Relaxed structures from a DFT study of the aqueous equilibrium [Ga(H2O)6]³⁺ + N2H4 ⇌ [Ga(N2H5)(OH)(H2O)4]³⁺ + H2O; ligand, in any protonation state: hydrazine

They can include metastable forms and fragments. Learned potentials proposed many of the starting structures.

A dissolved species (1 Ga, 14 H, 2 N and 5 O atoms, charge +3, singlet), relaxed in B3LYP-D4 in a continuum of water:
22
pbc="F F F"
Ga 0.299 0.257 0
N -1.23 -0.547 -1.111
N -2.191 -1.206 -0.257
H -0.902 -1.165 -1.866
H -1.707 0.238 -1.571
H -3.062 -1.344 -0.779
H -1.821 -2.134 -0.034
O -1.067 0.447 1.449
O 1.608 0.126 -1.514
O -0.146 2.117 -0.632
O 0.832 -1.587 0.634
O 1.747 1.048 1.145
H -0.799 0.201 2.351
H -1.804 -0.173 1.158
H 2.532 0.35 -1.3
H 1.633 -0.703 -2.025
H -0.56 2.708 0.022
H 0.562 2.626 -1.066
H 1.738 -1.877 0.425
H 0.682 -1.79 1.575
H 2.092 0.486 1.861
H 1.563 1.922 1.534

A dissolved species (1 Ga, 14 H, 2 N and 5 O atoms, charge +3, singlet), relaxed in B3LYP-D4 in a continuum of water:
22
pbc="F F F"
Ga -0.201 -0.31 0.072
N -0.033 1.511 -0.864
N 1.309 2.027 -0.73
H -0.739 2.191 -0.549
H -0.21 1.356 -1.863
H 1.446 2.778 -1.412
H 1.388 2.443 0.202
O 0.262 0.558 1.837
O 1.731 -0.549 -0.39
O -2.138 -0.03 0.514
O -0.293 -2.084 1.007
O -0.719 -1.224 -1.645
H -0.443 0.591 2.508
H 1.072 0.261 2.288
H 2.313 -0.922 0.294
H 2.039 0.387 -0.589
H -2.713 0.375 -0.161
H -2.613 -0.81 0.854
H -0.056 -2.87 0.48
H 0.174 -2.16 1.858
H -1.538 -1.751 -1.634
H -0.036 -1.769 -2.076

A dissolved species (1 Ga, 14 H, 2 N and 5 O atoms, charge +3, singlet), relaxed in B3LYP-D4 in a continuum of water:
22
pbc="F F F"
Ga 0.338 -0.195 0.31
N -0.788 0.357 -1.448
N -0.755 1.789 -1.572
H -1.766 0.043 -1.464
H -0.328 -0.043 -2.275
H -0.763 2.101 -2.555
H 0.128 2.085 -1.059
O 1.254 1.415 0.067
O 1.266 -0.812 2.002
O -0.739 -1.912 0.236
O 1.711 -1.237 -0.754
O -1.151 0.612 1.448
H -1.565 2.204 -1.088
H 1.376 1.92 0.884
H 0.69 -1.053 2.75
H 1.91 -1.536 1.904
H -1.683 -1.864 0.471
H -0.369 -2.668 0.726
H 1.405 -1.907 -1.391
H 2.373 -0.689 -1.212
H -1.654 0.015 2.03
H -0.887 1.376 1.991

A dissolved species (1 Ga, 14 H, 2 N and 5 O atoms, charge +3, singlet), relaxed in B3LYP-D4 in a continuum of water:
22
pbc="F F F"
Ga 0.191 0.295 -0.127
N -0.277 -1.183 1.223
N -1.203 -2.125 0.64
H -0.752 -0.726 2.011
H 0.549 -1.652 1.618
H -1.656 -2.657 1.388
H -0.659 -2.788 0.081
O 0.643 1.703 -1.485
O -1.556 -0.121 -1.013
O -0.635 1.717 1.046
O 1.041 -1.079 -1.329
O 1.97 0.615 0.746
H 0.162 2.547 -1.416
H 0.615 1.436 -2.422
H -2.26 0.547 -0.943
H -1.86 -0.949 -0.526
H -1.494 2.083 0.767
H -0.07 2.476 1.28
H 0.739 -1.109 -2.255
H 2.014 -1.109 -1.347
H 1.983 0.76 1.71
H 2.514 1.319 0.35

A dissolved species with 12 outer waters (1 Ga, 38 H, 2 N and 17 O atoms, charge +3, singlet), relaxed in B3LYP-D4 in a continuum of water:
58
pbc="F F F"
Ga 0.602 -0.035 0.391
N -0.637 0.245 -1.324
N -0.57 1.547 -1.938
H -1.628 0.041 -1.106
H -0.355 -0.451 -2.031
H -0.056 1.483 -2.853
H -0.02 2.171 -1.328
O 1.284 1.743 0.192
O 1.732 -0.454 2.009
O -0.092 -1.9 0.294
O 2.121 -0.788 -0.847
O -0.854 0.556 1.624
H -1.535 1.95 -2.043
H 1.914 1.91 0.91
H 1.237 -0.937 2.727
H 2.502 -1.041 1.795
H -1.084 -2.04 0.442
H 0.395 -2.599 0.808
H 1.753 -1.252 -1.648
H 2.646 -0.038 -1.224
H -1.366 -0.087 2.187
H -1.453 1.315 1.379
O -0.1 4.079 0.583
H 0.446 3.257 0.484
H 0.278 4.549 1.342
O -2.342 2.684 0.971
H -2.908 3.01 1.687
H -1.58 3.324 0.903
O -2.078 -1.229 3.191
H -2.571 -0.903 3.958
H -1.236 -1.617 3.538
O 1.297 -3.706 1.726
H 1.252 -4.652 1.52
H 2.213 -3.41 1.516
O 2.975 1.569 -1.89
H 3.819 2.033 -1.789
H 2.393 1.856 -1.135
O 3.517 -2.249 1.06
H 3.306 -1.881 0.176
H 4.483 -2.297 1.124
O -2.653 -2.202 0.668
H -2.688 -1.881 1.595
H -3.044 -1.488 0.118
O 1.269 1.069 -3.953
H 1.393 1.528 -4.798
H 2.016 1.345 -3.367
O -3.575 -0.327 -1.173
H -3.644 0.637 -1.366
H -3.799 -0.773 -2.003
O 0.906 -1.519 -3.114
H 0.964 -2.299 -3.686
H 1.105 -0.734 -3.673
O 0.444 -2.076 3.733
H 0.804 -2.232 4.62
H 0.714 -2.849 3.182
O -3.187 2.358 -1.569
H -3.708 3.07 -1.97
H -3.02 2.616 -0.626

A dissolved species with 12 outer waters (1 Ga, 38 H, 2 N and 17 O atoms, charge +3, singlet), relaxed in B3LYP-D4 in a continuum of water:
58
pbc="F F F"
Ga -0.04 -1.088 -0.1
N -0.594 -2.906 0.723
N -1.849 -3.386 0.187
H -0.623 -2.905 1.758
H 0.135 -3.571 0.446
H -2.596 -2.971 0.75
H -1.906 -4.398 0.328
O 0.497 0.563 -1.113
O -1.335 -1.528 -1.626
O -1.557 -0.157 0.834
O 1.387 -2.056 -1.166
O 1.251 -0.748 1.349
H -0.113 1.366 -1.139
H 0.778 0.348 -2.045
H -2.005 -0.815 -1.741
H -1.808 -2.335 -1.269
H -2.179 0.26 0.175
H -1.348 0.536 1.538
H 1.334 -1.789 -2.112
H 2.321 -1.779 -0.895
H 0.887 -0.716 2.305
H 1.776 0.083 1.219
O -3.476 -1.343 2.616
H -2.909 -0.955 1.919
H -4.185 -1.802 2.141
O 4.13 0.067 -3.104
H 4.396 1.001 -3.095
H 4.756 -0.367 -3.706
O 3.82 -1.211 -0.641
H 3.755 -0.529 0.047
H 4.014 -0.716 -1.471
O -0.36 4.474 -3.08
H 0.344 4.153 -3.666
H -1.106 4.654 -3.674
O 0.323 3.365 1.286
H 1.171 2.887 1.129
H 0.563 4.253 1.593
O 0.32 -0.592 3.743
H -0.241 0.201 3.595
H -0.304 -1.356 3.799
O 1.447 -0.436 -3.388
H 1.082 -0.358 -4.282
H 2.408 -0.217 -3.448
O -1.092 1.587 2.731
H -0.589 2.33 2.306
H -1.904 1.975 3.09
O -2.872 0.774 -1.265
H -2.359 1.616 -1.302
H -3.811 1.009 -1.311
O -1.344 -2.749 3.563
H -2.222 -2.36 3.327
H -1.508 -3.392 4.268
O 2.374 1.619 0.669
H 2.018 1.418 -0.22
H 3.315 1.817 0.551
O -0.987 2.721 -1.078
H -0.624 3.099 -0.244
H -0.756 3.355 -1.801
